Relaxed crystal structures

Gd2Mn2O7 (Fd-3m), relaxed in r2SCAN:
{"group": "Fd-3m", "origin": 2, "cell": {"a": 9.989}, "sites": [["Gd", "16c", 0, 0, 0], ["Mn", "16d", 0.5, 0.5, 0.5], ["O", "8a", 0.125, 0.125, 0.125], ["O", "48f", 0.4243, 0.125, 0.125]]}
